Relaxed crystal structures

KTlSiSe3 (C2/m), relaxed in r2SCAN+rVV10:
{"group": "C2/m", "cell": {"a": 12.955, "b": 6.852, "c": 9.468, "beta": 122.67}, "sites": [["K", "4i", 0.201, 0, 0.8254], ["Tl", "4i", 0.3944, 0, 0.6051], ["Si", "4i", 0.1137, 0, 0.1837], ["Se", "4g", 0, 0.2524, 0], ["Se", "4i", 0.1038, 0, 0.4112], ["Se", "4i", 0.3036, 0, 0.2334]]}

CsTlSiS3 (C2/m), relaxed in r2SCAN+rVV10:
{"group": "C2/m", "cell": {"a": 13.39, "b": 6.875, "c": 9.744, "beta": 127.84}, "sites": [["Cs", "4i", 0.2062, 0, 0.8262], ["Tl", "4i", 0.4025, 0, 0.6175], ["Si", "4i", 0.1158, 0, 0.1843], ["S", "4g", 0, 0.2338, 0], ["S", "4i", 0.1181, 0, 0.3999], ["S", "4i", 0.297, 0, 0.2517]]}

CsTlSiSe3 (C2/m), relaxed in r2SCAN+rVV10:
{"group": "C2/m", "cell": {"a": 13.667, "b": 7.088, "c": 10.008, "beta": 126.27}, "sites": [["Cs", "4i", 0.2054, 0, 0.8299], ["Tl", "4i", 0.3978, 0, 0.6135], ["Si", "4i", 0.1169, 0, 0.1868], ["Se", "4g", 0, 0.2427, 0], ["Se", "4i", 0.1159, 0, 0.4085], ["Se", "4i", 0.3052, 0, 0.2548]]}

KTlGeS3 (C2/m), relaxed in r2SCAN+rVV10:
{"group": "C2/m", "cell": {"a": 12.674, "b": 6.643, "c": 9.235, "beta": 123.27}, "sites": [["K", "4i", 0.2, 0, 0.8241], ["Tl", "4i", 0.4009, 0, 0.6109], ["Ge", "4i", 0.1161, 0, 0.1879], ["S", "4g", 0, 0.2523, 0], ["S", "4i", 0.1063, 0, 0.4147], ["S", "4i", 0.3045, 0, 0.235]]}

RbTlSiS3 (C2/m), relaxed in r2SCAN+rVV10:
{"group": "C2/m", "cell": {"a": 12.857, "b": 6.721, "c": 9.374, "beta": 124.86}, "sites": [["Rb", "4i", 0.2045, 0, 0.8216], ["Tl", "4i", 0.3997, 0, 0.6097], ["Si", "4i", 0.1133, 0, 0.1813], ["S", "4g", 0, 0.2399, 0], ["S", "4i", 0.1101, 0, 0.4007], ["S", "4i", 0.2957, 0, 0.237]]}

KTlGeSe3 (C2/m), relaxed in r2SCAN+rVV10:
{"group": "C2/m", "cell": {"a": 13.029, "b": 6.874, "c": 9.57, "beta": 122.76}, "sites": [["K", "4i", 0.2008, 0, 0.8309], ["Tl", "4i", 0.3956, 0, 0.6072], ["Ge", "4i", 0.1169, 0, 0.1906], ["Se", "4g", 0, 0.2598, 0], ["Se", "4i", 0.1038, 0, 0.4215], ["Se", "4i", 0.3124, 0, 0.2402]]}
